Relaxed structures from a DFT study of these cases:
- a 2-atom Bi cluster on bare cubic TaN(100), distorted
- a single Bi adatom on bare cubic TaN(100), distorted
- a 3-atom Bi cluster on bare cubic TaN(100), distorted
- a 4-atom Bi cluster on bare cubic TaN(100), distorted
- a 5-atom Bi cluster on bare cubic TaN(100), distorted
- a 6-atom Bi cluster on bare cubic TaN(100), distorted

They can include metastable forms and reference structures, such as a clean host or a free molecule. Learned potentials proposed many of the starting structures, and made any amorphous part.

A slab (Bi6N48Ta48), relaxed in PBEsol with the first 32 atoms held:
102
Lattice="12.4087 0 0 0 12.4087 0 0 0 23.4" pbc="T T F"
N 0 0 2
N 3.102 0 2
N 6.204 0 2
N 9.307 0 2
Ta 1.551 1.551 2
Ta 4.653 1.551 2
Ta 7.755 1.551 2
Ta 10.858 1.551 2
N 0 3.102 2
N 3.102 3.102 2
N 6.204 3.102 2
N 9.307 3.102 2
Ta 1.551 4.653 2
Ta 4.653 4.653 2
Ta 7.755 4.653 2
Ta 10.858 4.653 2
N 0 6.204 2
N 3.102 6.204 2
N 6.204 6.204 2
N 9.307 6.204 2
Ta 1.551 7.755 2
Ta 4.653 7.755 2
Ta 7.755 7.755 2
Ta 10.858 7.755 2
N 0 9.306 2
N 3.102 9.306 2
N 6.204 9.306 2
N 9.307 9.306 2
Ta 1.551 10.858 2
Ta 4.653 10.858 2
Ta 7.755 10.858 2
Ta 10.858 10.858 2
Ta 0.142 0.011 4.142
Ta 6.369 0.02 4.14
N 4.667 1.405 4.073
N 10.85 1.381 4.094
N 1.538 1.729 4.096
N 7.773 1.718 4.059
Ta 12.226 3.102 4.111
N 1.538 4.475 4.096
N 7.773 4.486 4.059
N 4.667 4.799 4.073
N 10.85 4.823 4.094
Ta 0.143 6.193 4.142
Ta 6.368 6.184 4.14
N 4.655 7.575 4.11
N 10.862 7.59 4.118
N 1.549 7.912 4.119
N 7.73 7.922 4.123
Ta 12.265 9.306 4.134
N 1.549 10.701 4.119
N 7.729 10.691 4.123
N 4.655 11.038 4.11
N 10.862 11.023 4.118
Ta 2.991 0.035 4.218
Ta 9.171 0.018 4.23
Ta 3.252 3.102 4.238
Ta 6.066 3.102 4.16
Ta 9.44 3.102 4.242
Ta 2.991 6.169 4.218
Ta 9.171 6.186 4.23
Ta 3.22 9.306 4.204
Ta 6.046 9.306 4.152
Ta 9.403 9.306 4.223
Ta 1.608 1.503 6.199
N 0.063 3.102 6.245
Ta 1.607 4.701 6.199
Ta 7.835 7.74 6.239
Ta 1.623 7.772 6.198
Ta 4.599 7.812 6.201
Ta 10.816 7.818 6.201
Ta 1.623 10.84 6.198
Ta 4.599 10.8 6.201
Ta 10.816 10.794 6.201
Ta 7.836 10.873 6.24
Ta 7.785 1.5 6.317
Ta 10.795 1.638 6.342
N 6.202 3.102 6.329
Ta 10.795 4.566 6.342
Ta 7.786 4.703 6.317
N 6.176 6.249 6.323
N 6.176 12.364 6.322
Ta 4.578 1.577 6.357
Ta 4.579 4.627 6.357
N 0.019 6.226 6.373
N 6.205 9.306 6.426
N 0.02 12.386 6.373
N 3.029 3.102 6.508
N 9.2 3.102 6.468
N 9.393 6.22 6.501
N 3.113 6.251 6.528
N 0.01 9.306 6.452
N 3.114 12.362 6.527
N 9.393 12.393 6.5
N 9.293 9.306 6.639
N 3.087 9.306 6.652
Bi 11.416 3.101 8.904
Bi 7.525 0.817 9.158
Bi 7.527 5.381 9.16
Bi 4.636 1.597 9.317
Bi 4.639 4.602 9.317
Bi 8.883 3.098 10.516

A slab (Bi6N48Ta48, net moment 0.4 μB), relaxed in r2SCAN+rVV10 with the first 32 atoms held:
102
Lattice="12.4087 0 0 0 12.4087 0 0 0 23.4" pbc="T T F"
N 0 0 2
N 3.102 0 2
N 6.204 0 2
N 9.307 0 2
Ta 1.551 1.551 2
Ta 4.653 1.551 2
Ta 7.755 1.551 2
Ta 10.858 1.551 2
N 0 3.102 2
N 3.102 3.102 2
N 6.204 3.102 2
N 9.307 3.102 2
Ta 1.551 4.653 2
Ta 4.653 4.653 2
Ta 7.755 4.653 2
Ta 10.858 4.653 2
N 0 6.204 2
N 3.102 6.204 2
N 6.204 6.204 2
N 9.307 6.204 2
Ta 1.551 7.755 2
Ta 4.653 7.755 2
Ta 7.755 7.755 2
Ta 10.858 7.755 2
N 0 9.306 2
N 3.102 9.306 2
N 6.204 9.306 2
N 9.307 9.306 2
Ta 1.551 10.858 2
Ta 4.653 10.858 2
Ta 7.755 10.858 2
Ta 10.858 10.858 2
Ta 9.156 0.018 4.131
N 4.644 1.352 4.149
N 10.891 1.381 4.141
N 7.725 1.695 4.117
Ta 9.471 3.064 4.087
N 7.747 4.449 4.093
N 1.579 4.484 4.139
N 4.667 4.817 4.063
N 10.853 4.801 4.129
Ta 2.965 6.219 4.138
Ta 9.105 6.178 4.147
N 4.673 7.595 4.136
N 10.838 7.562 4.105
N 1.553 7.912 4.076
N 7.784 7.931 4.068
Ta 3.317 9.271 4.131
Ta 9.484 9.306 4.123
N 1.566 10.653 4.096
N 7.784 10.69 4.113
N 4.625 11.034 4.082
Ta 2.916 12.402 4.14
Ta 0.138 0.005 4.245
N 1.562 1.736 4.161
Ta 3.288 3.1 4.152
Ta 6.357 6.207 4.194
Ta 6.036 9.3 4.151
N 10.867 11.024 4.169
Ta 6.071 3.099 4.281
Ta 12.283 3.112 4.327
Ta 0.145 6.186 4.265
Ta 12.298 9.273 4.266
Ta 6.315 12.381 4.326
Ta 4.694 1.586 6.24
N 9.262 3.092 6.186
Ta 10.963 7.857 6.211
N 3.135 9.275 6.248
Ta 10.959 10.815 6.233
Ta 1.467 10.952 6.204
Ta 7.706 10.963 6.228
Ta 1.447 1.569 6.251
Ta 1.423 4.635 6.258
Ta 7.716 4.644 6.341
Ta 4.696 4.685 6.326
N 3.125 6.226 6.278
N 6.09 6.256 6.33
N 9.329 6.299 6.282
Ta 1.552 7.73 6.318
Ta 7.638 7.671 6.313
N 6.196 9.243 6.327
Ta 4.744 10.785 6.34
N 9.339 12.346 6.317
N 3.07 0.032 6.4
Ta 7.696 1.477 6.372
Ta 10.872 1.641 6.394
N 3.08 3.089 6.414
Ta 10.848 4.648 6.362
N 9.332 9.323 6.355
N 12.36 0.026 6.637
N 6.226 3.078 6.578
N 12.349 6.217 6.596
N 0.089 9.334 6.639
N 6.126 0.013 6.669
N 0.009 3.117 6.739
Ta 4.644 7.753 7.024
Bi 9.231 1.596 8.965
Bi 9.183 4.629 8.961
Bi 4.666 5.514 9.212
Bi 2.503 7.697 9.212
Bi 6.899 7.651 9.216
Bi 4.693 9.878 9.22

A slab (Bi6N48Ta48), relaxed in RPBE with the first 32 atoms held:
102
Lattice="12.4087 0 0 0 12.4087 0 0 0 23.4" pbc="T T F"
N 0 0 2
N 3.102 0 2
N 6.204 0 2
N 9.307 0 2
Ta 1.551 1.551 2
Ta 4.653 1.551 2
Ta 7.755 1.551 2
Ta 10.858 1.551 2
N 0 3.102 2
N 3.102 3.102 2
N 6.204 3.102 2
N 9.307 3.102 2
Ta 1.551 4.653 2
Ta 4.653 4.653 2
Ta 7.755 4.653 2
Ta 10.858 4.653 2
N 0 6.204 2
N 3.102 6.204 2
N 6.204 6.204 2
N 9.307 6.204 2
Ta 1.551 7.755 2
Ta 4.653 7.755 2
Ta 7.755 7.755 2
Ta 10.858 7.755 2
N 0 9.306 2
N 3.102 9.306 2
N 6.204 9.306 2
N 9.307 9.306 2
Ta 1.551 10.858 2
Ta 4.653 10.858 2
Ta 7.755 10.858 2
Ta 10.858 10.858 2
Ta 9.426 3.077 4.144
N 7.729 4.474 4.113
N 4.681 4.804 4.101
N 1.556 7.893 4.121
N 7.779 7.926 4.11
N 4.646 11.023 4.122
Ta 9.185 0.032 4.186
N 4.654 1.381 4.173
N 10.889 1.417 4.158
N 1.559 1.726 4.198
N 7.713 1.682 4.152
Ta 3.254 3.116 4.198
N 1.557 4.508 4.172
N 10.856 4.787 4.154
Ta 2.995 6.218 4.179
Ta 6.339 6.214 4.235
Ta 9.13 6.183 4.209
N 4.667 7.617 4.163
N 10.841 7.582 4.155
Ta 3.281 9.286 4.172
Ta 6.059 9.303 4.199
Ta 9.46 9.309 4.175
N 1.555 10.682 4.158
N 7.776 10.716 4.162
N 10.879 11.012 4.193
Ta 2.957 12.403 4.189
Ta 0.117 0.018 4.298
Ta 0.117 6.196 4.329
Ta 12.318 9.277 4.314
Ta 6.082 3.108 4.354
Ta 12.291 3.113 4.387
Ta 6.307 12.389 4.39
Ta 1.472 1.556 6.336
Ta 4.681 1.586 6.321
N 9.275 3.092 6.308
Ta 1.449 4.639 6.341
Ta 10.947 7.836 6.303
N 3.142 9.276 6.342
Ta 10.943 10.832 6.313
Ta 1.47 10.935 6.304
Ta 7.727 10.945 6.316
Ta 4.681 4.698 6.419
Ta 7.771 4.653 6.43
N 3.132 6.247 6.365
N 6.102 6.274 6.412
N 9.329 6.304 6.402
Ta 1.557 7.741 6.422
Ta 7.652 7.714 6.408
N 6.17 9.264 6.42
Ta 4.715 10.822 6.438
N 9.338 12.359 6.436
N 3.073 0.026 6.524
Ta 7.705 1.505 6.481
Ta 10.857 1.605 6.493
N 3.079 3.096 6.524
Ta 10.839 4.676 6.462
N 9.322 9.327 6.46
N 6.218 3.101 6.681
N 12.37 6.219 6.722
N 6.156 0.018 6.775
N 12.379 0.02 6.774
N 0.005 3.113 6.812
N 0.057 9.335 6.758
Ta 4.644 7.774 7.157
Bi 9.232 1.593 9.146
Bi 9.216 4.659 9.14
Bi 4.675 5.508 9.367
Bi 2.468 7.712 9.385
Bi 6.937 7.68 9.365
Bi 4.676 9.93 9.386

A slab (Bi6N48Ta48, net moment 1 μB), relaxed in r2SCAN+rVV10 with the first 32 atoms held:
102
Lattice="12.4087 0 0 0 12.4087 0 0 0 23.4" pbc="T T F"
N 0 0 2
N 3.102 0 2
N 6.204 0 2
N 9.307 0 2
Ta 1.551 1.551 2
Ta 4.653 1.551 2
Ta 7.755 1.551 2
Ta 10.858 1.551 2
N 0 3.102 2
N 3.102 3.102 2
N 6.204 3.102 2
N 9.307 3.102 2
Ta 1.551 4.653 2
Ta 4.653 4.653 2
Ta 7.755 4.653 2
Ta 10.858 4.653 2
N 0 6.204 2
N 3.102 6.204 2
N 6.204 6.204 2
N 9.307 6.204 2
Ta 1.551 7.755 2
Ta 4.653 7.755 2
Ta 7.755 7.755 2
Ta 10.858 7.755 2
N 0 9.306 2
N 3.102 9.306 2
N 6.204 9.306 2
N 9.307 9.306 2
Ta 1.551 10.858 2
Ta 4.653 10.858 2
Ta 7.755 10.858 2
Ta 10.858 10.858 2
Ta 2.911 0.011 4.142
Ta 9.121 0.007 4.113
N 4.614 1.381 4.135
N 10.831 1.378 4.148
N 7.755 1.742 4.122
N 1.551 1.754 4.115
Ta 9.467 3.11 4.126
N 1.553 4.488 4.103
N 7.754 4.492 4.087
N 4.659 4.842 4.061
N 10.845 4.84 4.118
Ta 2.93 6.21 4.105
Ta 9.118 6.213 4.126
N 4.662 7.577 4.057
N 10.849 7.582 4.145
N 1.561 7.934 4.119
N 7.75 7.929 4.096
Ta 9.466 9.306 4.128
N 7.758 10.682 4.148
N 4.612 11.044 4.115
N 10.832 11.042 4.118
Ta 0.113 0.006 4.224
Ta 6.294 0.003 4.233
Ta 3.284 3.125 4.153
Ta 6.061 3.131 4.244
Ta 3.285 9.296 4.152
Ta 6.067 9.288 4.244
N 1.561 10.676 4.152
Ta 12.277 3.122 4.26
Ta 0.15 6.213 4.293
Ta 6.322 6.208 4.322
Ta 12.29 9.296 4.256
Ta 1.473 1.484 6.211
Ta 4.74 1.491 6.224
Ta 7.652 1.458 6.223
Ta 10.951 1.547 6.222
Ta 10.911 4.563 6.219
N 3.128 6.206 6.24
Ta 10.903 7.83 6.234
Ta 10.949 10.84 6.205
Ta 1.472 10.901 6.231
Ta 4.744 10.906 6.215
Ta 7.657 10.943 6.237
N 3.094 3.065 6.323
N 9.311 3.061 6.337
Ta 4.711 4.627 6.315
N 9.309 6.206 6.278
Ta 4.7 7.788 6.315
N 3.095 9.346 6.335
N 9.311 9.348 6.348
N 9.305 -0.001 6.398
Ta 7.671 4.725 6.363
Ta 1.448 4.782 6.375
Ta 1.442 7.619 6.382
Ta 7.666 7.689 6.368
N 3.088 12.404 6.445
N 6.238 3.054 6.538
N 6.241 9.354 6.549
N 0.058 3.092 6.619
N 6.128 6.209 6.581
N 12.213 6.199 6.574
N 0.053 9.307 6.63
N 12.37 12.401 6.705
N 6.182 12.407 6.824
Bi 1.442 6.189 9.143
Bi 4.121 4.628 9.219
Bi 4.106 7.787 9.214
Bi 8.338 4.701 9.254
Bi 8.345 7.716 9.251
Bi 6.245 6.216 10.865

A slab (Bi6N48Ta48), relaxed in RPBE with the first 32 atoms held:
102
Lattice="12.4087 0 0 0 12.4087 0 0 0 23.4" pbc="T T F"
N 0 0 2
N 3.102 0 2
N 6.204 0 2
N 9.307 0 2
Ta 1.551 1.551 2
Ta 4.653 1.551 2
Ta 7.755 1.551 2
Ta 10.858 1.551 2
N 0 3.102 2
N 3.102 3.102 2
N 6.204 3.102 2
N 9.307 3.102 2
Ta 1.551 4.653 2
Ta 4.653 4.653 2
Ta 7.755 4.653 2
Ta 10.858 4.653 2
N 0 6.204 2
N 3.102 6.204 2
N 6.204 6.204 2
N 9.307 6.204 2
Ta 1.551 7.755 2
Ta 4.653 7.755 2
Ta 7.755 7.755 2
Ta 10.858 7.755 2
N 0 9.306 2
N 3.102 9.306 2
N 6.204 9.306 2
N 9.307 9.306 2
Ta 1.551 10.858 2
Ta 4.653 10.858 2
Ta 7.755 10.858 2
Ta 10.858 10.858 2
N 1.558 4.496 4.142
N 7.738 4.523 4.123
N 4.681 4.823 4.096
N 4.681 7.585 4.096
N 1.558 7.912 4.143
N 7.739 7.885 4.123
Ta 2.948 -0.001 4.196
Ta 9.156 0 4.196
N 4.63 1.397 4.163
N 10.832 1.401 4.16
N 1.556 1.722 4.173
N 7.757 1.723 4.17
Ta 3.258 3.126 4.196
Ta 9.438 3.123 4.178
N 10.88 4.822 4.157
Ta 2.978 6.203 4.174
Ta 9.165 6.204 4.186
N 10.879 7.585 4.157
Ta 3.258 9.282 4.196
Ta 9.439 9.286 4.177
N 1.556 10.686 4.174
N 7.757 10.685 4.17
N 4.63 11.011 4.163
N 10.832 11.007 4.16
Ta 0.089 0 4.261
Ta 6.287 0 4.257
Ta 6.083 3.13 4.293
Ta 12.301 3.113 4.297
Ta 6.083 9.278 4.292
Ta 12.301 9.294 4.297
Ta 0.161 6.204 4.357
Ta 6.311 6.204 4.428
Ta 1.477 1.484 6.312
Ta 4.741 1.478 6.308
Ta 7.674 1.464 6.316
Ta 10.937 1.514 6.306
Ta 10.896 4.58 6.305
Ta 10.896 7.827 6.305
Ta 1.477 10.922 6.312
Ta 4.741 10.929 6.308
Ta 7.674 10.943 6.315
Ta 10.938 10.892 6.306
N 3.094 3.057 6.421
N 9.307 3.052 6.44
Ta 4.694 4.633 6.427
N 3.129 6.204 6.367
N 9.325 6.204 6.392
Ta 4.695 7.774 6.427
N 3.094 9.35 6.421
N 9.307 9.354 6.439
Ta 7.706 4.694 6.485
Ta 1.471 4.758 6.477
Ta 1.471 7.648 6.477
Ta 7.706 7.713 6.486
N 3.093 -0.001 6.569
N 9.311 -0.001 6.561
N 6.23 3.051 6.633
N 6.23 9.356 6.633
N 0.031 3.084 6.709
N 6.167 6.203 6.708
N 12.248 6.203 6.658
N 0.031 9.323 6.711
N 12.389 -0.001 6.9
N 6.2 12.407 6.978
Bi 1.406 6.202 9.295
Bi 4.103 4.591 9.383
Bi 8.374 4.673 9.433
Bi 8.374 7.729 9.435
Bi 4.104 7.811 9.385
Bi 6.242 6.2 11.084
